Relaxed structures from a DFT study of these cases:
- the reaction Al(acnac)* + F* + Hacnac(g) → Al(acnac)2* + HF(g) (acnac = 4-iminopent-2-en-2-olate) at a top Al atom (originally bonded to 3 O and 3 F) on fluorinated α-Al2O3(0001), with 15.3 F per nm²
- the reaction Al(acnac)2* + F* → Al vacancy + AlF(acnac)2(g) (acnac = 4-iminopent-2-en-2-olate) at a top Al atom (originally bonded to 3 O and 3 F) on fluorinated α-Al2O3(0001), with 15.3 F per nm²
- the reaction Al* + 3 F* → Al vacancy + AlF3(g) at a top Al atom (originally bonded to 3 O and 3 F) on fluorinated α-Al2O3(0001), with 15.3 F per nm²
- the reaction Al* + 3 F* + 2 Hacnac(g) → Al vacancy + AlF(acnac)2(g) + 2 HF(g) (acnac = 4-iminopent-2-en-2-olate) at a top Al atom (originally bonded to 3 O and 3 F) on fluorinated α-Al2O3(0001), with 15.3 F per nm²
- a top Al atom (originally bonded to 3 O and 3 F) carrying 1 acnac (the surface has 1 F fewer; acnac = 4-iminopent-2-en-2-olate) on fluorinated α-Al2O3(0001), with 15.3 F per nm²
- a top Al atom (originally bonded to 3 O and 3 F) carrying 2 acnac (the surface has 2 F fewer; acnac = 4-iminopent-2-en-2-olate) on fluorinated α-Al2O3(0001), with 15.3 F per nm²

They can include metastable forms and reference structures, such as a clean host or a free molecule. Learned potentials proposed many of the starting structures, and made any amorphous part.

A slab (Al42C10F40H16N2O44), relaxed in r2SCAN+rVV10 with the first 28 atoms held:
154
Lattice="12.5758 0 0 -6.2879 10.891 0 0 0 25" pbc="T T F"
F 10.91 0.639 6
F 1.387 1.123 6.001
F 3.873 1.349 6.001
F 6.419 2.195 6.001
F 9.472 2.679 6
F -0.618 2.905 6
F 1.928 3.751 6
F 4.981 4.235 6
F 7.466 4.461 6
F -2.563 5.307 6
F 0.489 5.791 6
F 2.975 6.017 6
F 5.521 6.863 6
F -4.002 7.347 6
F -1.516 7.573 6
F 1.03 8.419 6.001
F 4.082 8.903 6
F 6.568 9.129 6
F -3.462 9.975 6
F -0.409 10.459 6
F 2.077 10.684 6
Al 5.391 1.038 6.824
Al 0.899 2.593 6.824
Al 8.984 4.149 6.824
Al 4.492 5.705 6.824
Al 0.001 7.261 6.824
Al -4.491 8.817 6.824
Al 3.594 10.373 6.824
Al 6.288 3.634 7.144
Al 1.801 5.188 7.147
Al -2.698 6.741 7.146
Al 0.901 9.852 7.147
Al 2.67 0.511 7.16
Al 10.8 2.055 7.162
Al 5.396 8.323 7.169
O 9.576 0.932 8.043
O 2.311 2.131 8.047
O 6.986 7.827 8.037
O 4.281 0.078 8.073
O 6.768 0.551 8.071
O -0.195 1.634 8.085
O 5.124 2.484 8.065
O 7.865 3.191 8.064
O 10.369 3.665 8.071
O 0.631 4.048 8.061
O 3.385 4.756 8.065
O 5.878 5.219 8.069
O 8.709 5.584 8.072
O -1.113 6.297 8.074
O 1.385 6.783 8.072
O 4.218 7.151 8.074
O -3.094 8.319 8.061
O -0.281 8.704 8.075
O 2.467 9.41 8.068
O 4.97 9.897 8.09
O -4.766 10.25 8.083
Al 8.079 1.556 8.859
Al 3.605 3.132 8.857
Al -0.889 4.657 8.861
Al 7.179 6.225 8.875
Al 2.7 7.788 8.876
Al -1.811 9.33 8.862
Al 6.292 10.876 9.14
Al 5.404 1.037 9.408
Al 0.917 2.569 9.398
Al 8.968 4.16 9.407
Al 4.506 5.728 9.432
Al -0.003 7.257 9.428
Al -4.52 8.799 9.401
Al 3.604 10.38 9.416
O 8.339 0.112 10.242
O 11.128 0.511 10.205
O 1.158 1.003 10.228
O 3.9 1.683 10.225
O 9.168 2.53 10.227
O -0.604 3.208 10.225
O 2.217 3.606 10.233
O 7.457 4.771 10.248
O 2.974 6.343 10.244
O 8.316 7.161 10.237
O 6.597 9.378 10.209
O -3.198 9.803 10.223
O 6.691 2.035 10.251
O 4.706 4.082 10.251
O -2.287 5.108 10.271
O 0.21 5.623 10.252
O 5.806 6.715 10.252
O -1.522 7.878 10.268
O 1.292 8.26 10.26
O 3.8 8.763 10.268
O -0.714 10.308 10.277
Al 2.672 0.564 10.972
Al 10.752 2.023 10.98
Al 1.809 5.193 11.143
Al 6.286 3.628 11.157
Al -2.701 6.705 11.16
Al 5.447 8.437 11.171
Al 0.882 9.852 11.157
Al 8.094 1.546 11.459
Al 3.583 3.106 11.459
Al -0.88 4.618 11.459
Al 7.165 6.235 11.456
Al 2.721 7.788 11.468
Al -1.849 9.329 11.461
F 7.078 0.405 12.341
F 9.648 1.236 12.274
F 2.532 1.914 12.262
F 5.09 2.791 12.322
F 7.602 3.002 12.324
F -1.732 3.308 12.323
F 0.642 4.35 12.308
F 3.104 4.559 12.331
F 6.163 5.061 12.325
F 8.677 5.897 12.321
F -1.409 6.051 12.346
F 1.695 6.622 12.321
F 4.238 7.482 12.295
F 6.726 7.695 12.332
F -2.83 8.143 12.332
F 2.173 9.235 12.327
F -2.563 10.726 12.323
F -0.346 9.081 12.357
F 5.271 9.732 12.487
Al 5.491 9.917 14.247
H 4.638 5.672 14.296
O -0.451 0.834 14.359
H -0.441 3.316 14.427
H -4.916 8.619 14.43
N -5.22 9.582 14.511
H 9.72 0.432 14.712
H -2.737 8.897 14.747
H 0.652 9.585 14.68
C 0.578 1.482 14.802
H 1.28 3.516 14.844
O 5.234 8.206 14.843
N 3.718 10.356 14.802
C -4.268 10.4 14.911
H -2.13 10.556 14.949
C 0.374 2.945 15.043
H 7.594 0.273 15.141
C 1.79 0.885 15.085
C 4.153 7.555 15.121
C 2.732 9.548 15.127
C -2.911 9.854 15.239
C 4.32 6.078 15.259
C 2.922 8.159 15.274
C 1.354 10.094 15.343
H 2.61 1.508 15.414
H 2.062 7.546 15.506
H 3.398 5.587 15.568
H 5.114 5.864 15.977
H 0.099 3.094 16.092
H -2.839 9.703 16.32
H 1.032 9.906 16.369

A slab (Al42C10F40H16N2O44), relaxed in r2SCAN+rVV10 with the first 28 atoms held:
154
Lattice="12.5758 0 0 -6.2879 10.891 0 0 0 25" pbc="T T F"
F 10.91 0.639 6
F 1.387 1.123 6.001
F 3.873 1.349 6.001
F 6.419 2.195 6.001
F 9.472 2.679 6
F -0.618 2.905 6
F 1.928 3.751 6
F 4.981 4.235 6
F 7.466 4.461 6
F -2.563 5.307 6
F 0.489 5.791 6
F 2.975 6.017 6
F 5.521 6.863 6
F -4.002 7.347 6
F -1.516 7.573 6
F 1.03 8.419 6.001
F 4.082 8.903 6
F 6.568 9.129 6
F -3.462 9.975 6
F -0.409 10.459 6
F 2.077 10.684 6
Al 5.391 1.038 6.824
Al 0.899 2.593 6.824
Al 8.984 4.149 6.824
Al 4.492 5.705 6.824
Al 0.001 7.261 6.824
Al -4.491 8.817 6.824
Al 3.594 10.373 6.824
Al 6.286 3.628 7.144
Al 1.8 5.184 7.146
Al -2.693 6.745 7.147
Al 0.897 9.856 7.147
Al 2.672 0.511 7.168
Al 10.799 2.057 7.16
Al 5.398 8.325 7.161
O 9.575 0.936 8.048
O 2.305 2.136 8.038
O 6.982 7.827 8.041
O 4.276 0.075 8.075
O 6.766 0.552 8.067
O -0.205 1.639 8.083
O 5.118 2.48 8.069
O 7.864 3.195 8.066
O 10.369 3.667 8.073
O 0.632 4.052 8.061
O 3.387 4.749 8.072
O 5.881 5.213 8.063
O 8.715 5.585 8.07
O -1.108 6.296 8.074
O 1.393 6.779 8.075
O 4.219 7.147 8.07
O -3.093 8.323 8.069
O -0.276 8.699 8.074
O 2.468 9.413 8.062
O 4.971 9.905 8.083
O -4.766 10.247 8.088
Al 8.062 1.556 8.861
Al 3.596 3.102 8.874
Al -0.886 4.658 8.862
Al 7.19 6.218 8.858
Al 2.701 7.792 8.861
Al -1.804 9.335 8.878
Al 0.012 0.012 9.135
Al 5.364 1.037 9.435
Al 0.929 2.577 9.402
Al 8.977 4.16 9.409
Al 4.489 5.683 9.405
Al 0.007 7.262 9.428
Al -4.5 8.822 9.414
Al 3.605 10.401 9.397
O 8.348 0.115 10.24
O 11.128 0.501 10.229
O 1.153 1.022 10.209
O 9.169 2.533 10.228
O -0.599 3.221 10.222
O 2.218 3.622 10.236
O 4.716 4.069 10.247
O 5.802 6.669 10.219
O 8.312 7.164 10.236
O 3.813 8.764 10.222
O 6.571 9.385 10.195
O 3.858 1.666 10.254
O 6.689 2.033 10.254
O 7.468 4.774 10.253
O -2.28 5.12 10.272
O 0.229 5.637 10.267
O 3.01 6.356 10.272
O -1.511 7.882 10.258
O 1.315 8.263 10.258
O -3.203 9.802 10.274
O -0.693 10.295 10.251
Al 10.755 2.034 10.97
Al 5.453 8.297 10.96
Al 2.539 0.495 11.177
Al 6.29 3.628 11.157
Al 1.832 5.199 11.163
Al -2.684 6.728 11.156
Al 0.888 9.861 11.152
Al 8.099 1.549 11.465
Al 3.589 3.084 11.453
Al -0.865 4.629 11.46
Al 7.192 6.236 11.46
Al 2.733 7.821 11.46
Al -1.819 9.352 11.471
F 6.691 7.755 12.239
F 7.08 0.408 12.336
F 9.661 1.238 12.276
F 2.537 1.971 12.317
F 5.107 2.807 12.328
F 7.611 3.012 12.324
F -1.735 3.318 12.308
F 0.651 4.371 12.329
F 3.135 4.564 12.322
F 6.171 5.085 12.325
F 8.687 5.925 12.336
F 4.301 7.74 12.316
F -2.792 8.152 12.328
F -0.295 9.047 12.326
F 2.208 9.268 12.323
F -2.321 10.805 12.322
F -1.404 6.054 12.353
F 1.764 6.644 12.353
F -4.788 10.592 12.507
Al -4.997 10.638 14.277
O 0.346 1.32 14.496
H -1.237 3.273 14.49
H -2.793 6.868 14.544
H 5.065 10.328 14.478
N 5.903 9.766 14.575
O -4.134 9.079 14.726
H 3.525 8.799 14.8
H 3.706 0.072 14.933
N 2.857 0.624 14.92
C 0.698 2.483 14.94
H 4.686 3.227 14.894
H 4.063 7.111 14.9
C 5.655 8.539 14.997
H -0.07 4.489 15.074
C -4.554 7.918 15.092
C 3.056 1.89 15.214
C -0.412 3.46 15.172
C 6.681 7.611 15.245
C 1.999 2.817 15.257
C 4.241 8.122 15.266
H 5.185 1.599 15.372
C -3.487 6.914 15.384
C 4.438 2.376 15.531
H 2.215 3.833 15.557
H 8.68 5.924 15.576
H 6.407 6.615 15.561
H -0.786 3.323 16.192
H -2.918 7.244 16.258
H 4.066 8.116 16.346
H 4.489 2.717 16.568

A slab (Al42C10F40H16N2O44), relaxed in r2SCAN+rVV10 with the first 28 atoms held:
154
Lattice="12.5758 0 0 -6.2879 10.891 0 0 0 25" pbc="T T F"
F 10.91 0.639 6
F 1.387 1.123 6.001
F 3.873 1.349 6.001
F 6.419 2.195 6.001
F 9.472 2.679 6
F -0.618 2.905 6
F 1.928 3.751 6
F 4.981 4.235 6
F 7.466 4.461 6
F -2.563 5.307 6
F 0.489 5.791 6
F 2.975 6.017 6
F 5.521 6.863 6
F -4.002 7.347 6
F -1.516 7.573 6
F 1.03 8.419 6.001
F 4.082 8.903 6
F 6.568 9.129 6
F -3.462 9.975 6
F -0.409 10.459 6
F 2.077 10.684 6
Al 5.391 1.038 6.824
Al 0.899 2.593 6.824
Al 8.984 4.149 6.824
Al 4.492 5.705 6.824
Al 0.001 7.261 6.824
Al -4.491 8.817 6.824
Al 3.594 10.373 6.824
Al 6.293 3.629 7.144
Al 1.796 5.187 7.147
Al -2.695 6.739 7.146
Al 0.901 9.858 7.146
Al 2.669 0.511 7.162
Al 10.798 2.056 7.168
Al 5.395 8.324 7.161
O 9.577 0.928 8.04
O 2.307 2.133 8.042
O 6.978 7.825 8.046
O 4.279 0.079 8.07
O 6.771 0.558 8.073
O -0.202 1.64 8.09
O 5.122 2.486 8.063
O 7.87 3.192 8.069
O 10.372 3.663 8.072
O 0.629 4.051 8.067
O 3.382 4.754 8.072
O 5.877 5.212 8.066
O 8.714 5.583 8.063
O -1.104 6.301 8.07
O 1.392 6.782 8.077
O 4.215 7.145 8.074
O -3.097 8.32 8.06
O -0.276 8.707 8.074
O 2.465 9.413 8.062
O 4.973 9.895 8.086
O -4.774 10.244 8.085
Al 8.093 1.562 8.878
Al 3.598 3.116 8.856
Al -0.894 4.659 8.866
Al 7.197 6.205 8.856
Al 2.698 7.798 8.867
Al -1.809 9.332 8.86
Al 12.562 0.004 9.142
Al 5.411 1.045 9.405
Al 0.9 2.58 9.415
Al 8.994 4.125 9.43
Al 4.483 5.696 9.41
Al 0.002 7.265 9.428
Al -4.523 8.813 9.396
Al 3.597 10.408 9.406
O 8.334 0.109 10.24
O 11.118 0.491 10.221
O 1.167 0.999 10.202
O 3.899 1.688 10.217
O 9.199 2.504 10.246
O 2.211 3.616 10.245
O 7.469 4.775 10.25
O -2.282 5.155 10.229
O 5.795 6.675 10.229
O 8.3 7.171 10.232
O 3.801 8.76 10.225
O 6.578 9.385 10.23
O -3.205 9.808 10.22
O 6.692 2.047 10.25
O -0.598 3.22 10.266
O 4.705 4.08 10.255
O 0.221 5.641 10.266
O 2.998 6.352 10.284
O -1.521 7.898 10.251
O 1.298 8.268 10.267
O -0.718 10.318 10.271
Al 2.669 0.566 10.966
Al 5.438 8.3 10.983
Al -2.698 6.733 11.135
Al 10.873 1.961 11.178
Al 6.29 3.631 11.156
Al 1.8 5.201 11.168
Al 0.873 9.876 11.16
Al -0.913 4.646 11.448
Al 8.112 1.568 11.462
Al 3.58 3.107 11.454
Al 7.181 6.236 11.456
Al 2.718 7.823 11.47
Al -1.845 9.346 11.46
F 2.536 1.907 12.248
F 7.062 0.429 12.325
F 9.604 1.219 12.327
F 5.086 2.802 12.324
F 7.59 3.024 12.328
F -1.98 3.511 12.252
F 6.162 5.083 12.323
F 8.682 5.928 12.325
F -1.407 6.108 12.322
F 6.677 7.738 12.271
F 4.282 7.753 12.33
F -2.836 8.159 12.308
F -0.341 9.087 12.346
F 2.175 9.267 12.329
F -2.559 10.735 12.316
F 0.592 4.391 12.357
F 3.082 4.541 12.356
F 1.744 6.642 12.356
F -0.491 1.554 12.535
H -4.467 8.487 14.034
Al -0.31 1.463 14.318
O -5.68 10.768 14.331
H 8.656 4.728 14.549
H 2.325 10.027 14.556
H 1.367 3.374 14.69
H -0.775 3.984 14.68
N 1.319 2.365 14.781
H 4.492 2.465 14.834
N -1.235 3.091 14.814
O 10.848 0.515 14.939
C -4.555 10.438 14.869
H -2.348 5.401 14.995
C -4.312 8.971 14.996
C 10.071 3.254 15.126
C 9.639 0.852 15.247
C 2.475 1.856 15.159
H 3.397 3.804 15.218
C 9.496 4.631 15.239
C 2.667 0.472 15.3
C 9.214 2.16 15.349
C 3.633 2.764 15.438
H -3.311 8.749 15.362
C 2.416 10.603 15.48
H 8.181 2.36 15.593
H 3.618 0.118 15.672
H 7.523 8.555 15.683
H 7.717 0.048 15.791
H 9.114 4.802 16.248
H 2.837 9.936 16.235
H 3.93 2.682 16.486

A molecule (AlC10FH16N2O2), relaxed in r2SCAN+rVV10:
32
AlC10FH16N2O2
Al 0.183 -0.241 -0.657
F 0.606 -0.803 -2.179
O -1.466 -1.146 -0.523
C -2.657 -0.749 -0.758
C -3.703 -1.821 -0.796
C -3.001 0.584 -0.951
C -2.064 1.626 -0.88
C -2.534 3.04 -1.055
N -0.779 1.408 -0.676
H -3.702 -2.361 0.153
H -4.698 -1.426 -0.986
H -3.443 -2.543 -1.573
H -4.037 0.833 -1.129
H -2.096 3.685 -0.292
H -2.205 3.414 -2.028
H -3.618 3.119 -1.007
H -0.23 2.258 -0.644
O 1.712 0.82 -0.363
C 2.791 0.571 0.275
C 3.905 1.554 0.077
C 2.951 -0.519 1.122
C 1.924 -1.443 1.369
C 2.179 -2.571 2.326
N 0.749 -1.37 0.775
H 3.56 2.553 0.351
H 4.789 1.303 0.659
H 4.164 1.586 -0.983
H 3.893 -0.645 1.636
H 1.295 -2.768 2.935
H 2.399 -3.48 1.76
H 3.024 -2.366 2.98
H 0.111 -2.103 1.059

A molecule (AlC10FH16N2O2), relaxed in r2SCAN+rVV10:
32
AlC10FH16N2O2
Al -0.38 0.718 0.534
F -0.883 1.854 1.67
O -0.218 1.055 -1.244
C 0.779 1.394 -1.989
C 0.46 1.504 -3.447
C 2.048 1.66 -1.518
C 2.372 1.653 -0.14
C 3.734 2.142 0.258
N 1.511 1.266 0.765
H 0.061 0.552 -3.801
H -0.327 2.248 -3.584
H 1.328 1.78 -4.042
H 2.813 1.955 -2.222
H 3.828 3.206 0.031
H 3.919 1.996 1.322
H 4.507 1.624 -0.312
H 1.85 1.399 1.711
O -2.122 0.132 0.181
C -2.736 -0.931 0.507
C -4.2 -0.964 0.187
C -2.119 -2.026 1.116
C -0.752 -2.058 1.404
C -0.157 -3.306 1.988
N 0.052 -1.03 1.169
H -4.698 -0.158 0.729
H -4.338 -0.763 -0.877
H -4.662 -1.914 0.444
H -2.715 -2.896 1.348
H -0.913 -4.057 2.199
H 0.569 -3.731 1.291
H 0.375 -3.072 2.913
H 1.015 -1.232 1.412
